Relaxed point defects in AsP3B4 (Pmn21)

Each is one defect in a periodic cell, named by the atoms that it adds and removes. Nearby atoms may have rearranged, and its site needn't be the most stable one. Unless it was free, the lattice is the bulk crystal's, which may come from another functional.

B in place of one P atom (As20B81P59, charge -2), relaxed in r2SCAN:
160
Lattice="12.932 0 0 6.466 -5.5992 -10.7283 6.466 11.1984 -5.3642" pbc="T T T"
B 11.374 1.919 -14.101
B 14.49 1.92 -14.101
B 17.837 1.899 -14.105
B 20.958 1.899 -14.106
B 16.158 4.595 -14.102
B 22.638 4.595 -14.103
B 19.398 4.686 -14.003
B 12.932 4.838 -13.951
As 16.159 0.935 -13.404
As 22.636 0.935 -13.404
P 12.932 0.97 -13.414
P 19.398 0.959 -13.412
P 17.779 3.731 -13.41
P 21.017 3.731 -13.411
P 11.35 3.765 -13.414
P 14.514 3.764 -13.414
As 16.116 6.54 -13.412
As 22.68 6.54 -13.412
B 12.931 6.562 -13.409
P 19.398 6.56 -13.415
B 12.932 6.615 -11.58
B 8.135 -1.912 -11.418
B 11.256 -1.898 -11.421
B 14.607 -1.899 -11.422
B 17.728 -1.911 -11.418
B 12.931 1.014 -11.429
B 19.397 1.007 -11.428
B 11.265 3.709 -11.43
B 14.598 3.709 -11.43
B 17.721 3.705 -11.425
B 21.074 3.704 -11.426
B 19.398 6.613 -11.431
B 9.7 0.909 -11.323
B 16.163 0.909 -11.323
B 9.707 6.515 -11.333
B 16.156 6.515 -11.333
P 11.342 7.456 -10.756
P 14.523 7.455 -10.756
P 8.063 -3.736 -10.688
P 11.305 -3.729 -10.72
P 14.559 -3.729 -10.721
P 17.801 -3.736 -10.688
P 9.692 -0.965 -10.726
P 16.172 -0.965 -10.726
As 12.932 -0.928 -10.722
As 19.399 -0.933 -10.716
P 11.312 1.883 -10.731
P 14.552 1.882 -10.731
P 17.777 1.874 -10.728
P 21.019 1.874 -10.728
P 9.706 4.645 -10.736
P 16.159 4.645 -10.736
As 12.932 4.709 -10.75
As 19.399 4.671 -10.725
P 17.771 7.468 -10.733
P 21.026 7.468 -10.733
B 9.7 4.588 -8.751
B 16.165 4.588 -8.751
B 11.375 7.495 -8.763
B 14.49 7.495 -8.762
B 7.892 -3.773 -8.691
B 17.971 -3.774 -8.692
B 11.359 -3.715 -8.735
B 14.505 -3.714 -8.735
B 9.683 -1.026 -8.741
B 16.181 -1.026 -8.741
B 8.025 1.893 -8.743
B 11.37 1.895 -8.746
B 14.494 1.895 -8.746
B 17.839 1.893 -8.742
B 12.933 4.687 -8.66
B 17.837 7.498 -8.746
B 20.959 7.498 -8.747
B 6.466 -0.924 -8.635
B 12.932 -0.919 -8.641
B 19.399 4.686 -8.642
P 8.063 -1.919 -8.052
P 17.802 -1.92 -8.052
P 12.932 0.957 -8.052
P 11.324 3.727 -8.051
P 14.542 3.726 -8.051
P 12.932 6.557 -8.056
P 11.314 -1.881 -8.047
P 14.551 -1.881 -8.048
P 6.466 0.949 -8.05
As 9.698 0.919 -8.043
As 16.166 0.918 -8.043
P 8.081 3.724 -8.047
P 17.784 3.724 -8.047
As 9.703 6.531 -8.045
As 16.161 6.531 -8.045
P 19.398 6.561 -8.049
P 8.077 9.327 -8.042
P 11.319 9.32 -8.049
P 14.546 9.32 -8.049
P 17.788 9.327 -8.042
B 4.794 -1.906 -6.068
B 8.138 -1.906 -6.068
B 11.257 -1.898 -6.063
B 14.606 -1.899 -6.064
B 6.465 1.006 -6.065
B 12.931 1.009 -6.069
B 8.139 3.702 -6.062
B 11.258 3.702 -6.065
B 14.605 3.701 -6.065
B 17.724 3.702 -6.061
B 6.465 6.616 -6.064
B 12.931 6.611 -6.07
B 8.127 9.314 -6.057
B 11.254 9.306 -6.061
B 14.609 9.305 -6.062
B 17.735 9.315 -6.056
B 9.698 0.909 -5.963
B 16.164 0.909 -5.962
B 9.695 6.516 -5.961
B 16.168 6.516 -5.961
P 9.693 -0.965 -5.37
P 16.172 -0.965 -5.37
As 6.467 -0.938 -5.363
As 12.933 -0.932 -5.36
P 4.846 1.871 -5.364
P 8.086 1.871 -5.364
P 11.311 1.873 -5.365
P 14.553 1.872 -5.365
P 9.7 4.642 -5.366
P 16.165 4.642 -5.365
As 6.466 4.674 -5.358
As 12.933 4.671 -5.359
P 8.084 7.485 -5.36
P 11.312 7.475 -5.364
P 14.553 7.475 -5.364
P 17.78 7.485 -5.359
P 9.694 10.243 -5.359
P 16.17 10.243 -5.36
As 12.932 10.27 -5.358
As 6.466 10.296 -5.315
B 3.232 -1.011 -3.385
B 9.7 -1.011 -3.385
B 4.904 1.896 -3.378
B 8.027 1.896 -3.378
B 11.374 1.896 -3.383
B 14.49 1.895 -3.383
B 9.701 4.59 -3.381
B 16.163 4.59 -3.38
B 6.466 -0.914 -3.281
B 12.932 -0.911 -3.283
B 6.466 4.692 -3.276
B 12.932 4.685 -3.277
As 3.229 0.928 -2.669
As 9.703 0.928 -2.67
P 6.466 0.957 -2.682
P 12.932 0.958 -2.682
P 4.853 3.726 -2.678
P 8.08 3.726 -2.679
P 11.32 3.722 -2.676
P 14.544 3.721 -2.675
B 6.465 1.014 -0.697
B 12.931 1.011 -0.712
B 3.217 0.919 -0.587
B 9.713 0.919 -0.588

B in place of one As atom (As19B81P60, charge -2), relaxed in r2SCAN:
160
Lattice="12.932 0 0 6.466 -5.5992 -10.7283 6.466 11.1984 -5.3642" pbc="T T T"
B 11.369 1.896 -14.105
B 14.495 1.896 -14.106
B 17.852 1.883 -14.096
B 20.943 1.883 -14.096
B 16.17 4.588 -14.109
B 22.627 4.588 -14.109
B 12.932 4.691 -14.007
B 19.399 4.683 -14.007
As 16.169 0.928 -13.396
P 19.398 0.924 -13.366
As 22.627 0.927 -13.396
P 12.932 0.96 -13.411
P 11.319 3.727 -13.41
P 14.546 3.727 -13.411
P 17.789 3.714 -13.407
P 21.008 3.714 -13.407
As 16.158 6.532 -13.41
As 22.638 6.532 -13.41
P 12.932 6.567 -13.418
P 19.398 6.558 -13.416
B 11.232 -1.885 -11.42
B 14.631 -1.886 -11.421
B 7.957 -1.785 -11.35
B 17.905 -1.784 -11.35
B 19.397 0.796 -11.356
B 12.931 1.014 -11.427
B 11.258 3.7 -11.425
B 14.605 3.7 -11.426
B 17.732 3.67 -11.421
B 21.063 3.669 -11.421
B 12.931 6.611 -11.435
B 19.398 6.604 -11.431
B 9.694 0.91 -11.315
B 16.168 0.911 -11.315
B 9.697 6.506 -11.329
B 16.166 6.506 -11.329
P 8.06 -3.665 -10.731
P 11.305 -3.717 -10.73
P 14.56 -3.717 -10.73
P 17.804 -3.664 -10.731
P 9.64 -0.961 -10.736
P 16.225 -0.961 -10.736
As 12.932 -0.929 -10.726
B 19.398 -0.931 -10.73
P 17.811 1.82 -10.733
P 20.985 1.82 -10.733
P 11.307 1.87 -10.729
P 14.557 1.87 -10.729
P 9.69 4.628 -10.735
P 16.174 4.628 -10.734
As 12.932 4.672 -10.727
As 19.399 4.657 -10.727
P 11.311 7.479 -10.739
P 14.554 7.479 -10.739
P 17.778 7.471 -10.731
P 21.019 7.471 -10.731
B 6.467 -0.915 -8.863
B 8.023 -3.694 -8.75
B 17.841 -3.694 -8.75
B 9.692 -1.012 -8.756
B 16.173 -1.012 -8.756
B 8.02 1.889 -8.751
B 17.844 1.888 -8.751
B 9.697 4.586 -8.751
B 16.168 4.586 -8.751
B 11.372 7.5 -8.751
B 14.492 7.5 -8.751
B 11.371 -3.702 -8.745
B 14.493 -3.701 -8.745
B 11.37 1.895 -8.745
B 14.494 1.895 -8.745
B 17.838 7.497 -8.745
B 20.958 7.497 -8.745
B 12.933 -0.913 -8.644
B 12.932 4.687 -8.648
B 19.399 4.683 -8.645
P 8.046 -1.851 -8.09
P 11.313 -1.869 -8.053
P 14.552 -1.869 -8.053
P 17.819 -1.851 -8.09
P 6.466 0.917 -8.093
P 8.079 3.716 -8.051
P 17.786 3.715 -8.051
P 12.932 6.561 -8.054
P 19.398 6.556 -8.051
As 9.694 0.925 -8.044
As 16.17 0.925 -8.045
P 12.932 0.961 -8.049
P 11.319 3.724 -8.049
P 14.546 3.724 -8.049
As 9.701 6.526 -8.042
As 16.163 6.526 -8.042
P 8.08 9.328 -8.047
P 11.32 9.328 -8.048
P 14.545 9.328 -8.048
P 17.785 9.328 -8.047
B 4.797 -1.892 -6.091
B 8.135 -1.892 -6.092
B 11.258 -1.896 -6.066
B 14.606 -1.896 -6.067
B 6.466 1.004 -6.095
B 12.931 1.016 -6.063
B 8.141 3.703 -6.065
B 11.261 3.706 -6.067
B 14.602 3.706 -6.068
B 17.722 3.703 -6.064
B 6.465 6.612 -6.066
B 12.931 6.613 -6.072
B 8.138 9.306 -6.061
B 11.255 9.307 -6.06
B 14.608 9.306 -6.061
B 17.725 9.306 -6.06
B 9.702 0.917 -5.963
B 16.161 0.917 -5.963
B 9.7 6.512 -5.958
B 16.162 6.512 -5.958
P 9.695 -0.958 -5.375
P 16.17 -0.958 -5.376
As 6.467 -0.929 -5.371
As 12.933 -0.927 -5.36
P 4.85 1.871 -5.372
P 8.083 1.871 -5.372
P 11.313 1.882 -5.357
P 14.552 1.881 -5.357
P 9.704 4.639 -5.36
P 16.16 4.638 -5.36
As 6.466 4.67 -5.359
As 12.932 4.674 -5.361
P 8.088 7.476 -5.362
P 11.315 7.474 -5.357
P 14.549 7.473 -5.357
P 17.776 7.476 -5.362
As 6.466 10.282 -5.36
P 9.695 10.254 -5.366
As 12.933 10.276 -5.36
P 16.17 10.254 -5.366
B 3.234 -1.004 -3.387
B 9.699 -1.004 -3.387
B 4.904 1.899 -3.383
B 8.027 1.9 -3.383
B 11.377 1.918 -3.368
B 14.487 1.918 -3.368
B 9.717 4.585 -3.372
B 16.147 4.585 -3.372
B 6.467 -0.909 -3.286
B 12.932 -0.906 -3.278
B 6.466 4.685 -3.275
B 12.932 4.688 -3.3
As 3.226 0.939 -2.673
As 9.705 0.939 -2.673
P 6.466 0.963 -2.687
P 12.932 0.968 -2.677
P 4.844 3.728 -2.678
P 8.088 3.728 -2.678
P 11.349 3.746 -2.634
P 14.515 3.746 -2.634
B 6.465 1.021 -0.702
B 12.931 1.023 -0.693
B 3.211 0.938 -0.59
B 9.719 0.938 -0.59
